Relaxed crystal structures

LiCe2Cu2Si3 (Cmcm), relaxed in r2SCAN:
{"group": "Cmcm", "cell": {"a": 4.244, "b": 16.051, "c": 8.609}, "sites": [["Ce", "4a", 0, 0, 0], ["Ce", "4c", 0, 0.2051, 0.25], ["Li", "4c", 0, 0.4033, 0.25], ["Si", "8f", 0, 0.1835, 0.6105], ["Cu", "8f", 0, 0.3393, 0.52], ["Si", "4c", 0, 0.5673, 0.25]]}
